Relaxed surfaces of BN2Zr4 (C2/m)

Miller indices refer to the conventional cell with roughly a = 10.9 Å, b = 3.3 Å, c = 5.7 Å, beta = 100.0°. A slab's termination, or an adsorbate's site, needn't be the most stable one. Unless it was free, the lattice is the bulk crystal's, which may come from another functional.

A (001) slab (2 B, 4 N and 8 Zr atoms), relaxed in r2SCAN:
14
Lattice="3.3355 0 0 1.6677 5.5581 0 0 0 24.7512" pbc="T T F"
Zr 3.335 2.083 7.627
N 1.668 3.354 8.214
Zr 3.335 4.937 8.915
B 3.335 0.937 9.545
Zr 1.668 2.461 10.312
N 3.335 4.018 10.96
Zr 1.668 5.366 11.644
Zr 3.335 3.122 13.107
N 1.668 4.47 13.791
Zr 1.668 0.469 14.44
B 3.335 1.993 15.206
Zr 1.668 3.551 15.836
N 3.335 5.134 16.537
Zr 3.335 0.846 17.124

A (001) slab with F added as an adsorbate (6 B, 1 F, 12 N and 24 Zr atoms), relaxed in r2SCAN with the first 21 atoms held:
43
Lattice="5.0032 5.5581 0 -5.0032 5.5581 0 0 0 24.7512" pbc="T T F"
Zr 0 2.083 6.377
Zr -1.668 7.641 6.377
Zr 1.668 7.641 6.377
N -1.668 3.354 6.964
N 1.668 3.354 6.964
N 0 8.912 6.964
Zr -3.335 4.937 7.665
Zr 0 4.937 7.665
Zr 3.335 4.937 7.665
B 0 0.937 8.295
B -1.668 6.495 8.295
B 1.668 6.495 8.295
Zr -1.668 2.461 9.062
Zr 1.668 2.461 9.062
Zr 0 8.019 9.062
N -3.335 4.018 9.71
N 0 4.018 9.71
N 3.335 4.018 9.71
Zr -1.668 5.366 10.394
Zr 1.668 5.366 10.394
Zr 0 10.924 10.394
Zr -0.001 3.128 11.855
Zr -1.666 8.686 11.855
Zr 1.668 8.68 11.854
N -1.669 4.475 12.544
N 1.668 4.479 12.542
N 0.001 10.033 12.544
Zr -3.335 6.034 13.177
Zr 0.003 6.024 13.193
Zr 3.333 6.024 13.193
B 0.001 1.999 13.963
B -1.669 7.557 13.963
B 1.668 7.557 13.959
Zr -1.672 3.562 14.585
Zr 1.668 3.554 14.575
Zr 0.005 9.12 14.585
N -3.335 5.138 15.255
N 0.019 5.123 15.314
N 3.317 5.123 15.314
Zr 0.022 0.874 15.87
Zr -1.689 6.432 15.87
Zr 1.668 6.393 15.878
F 1.668 2.02 16.814
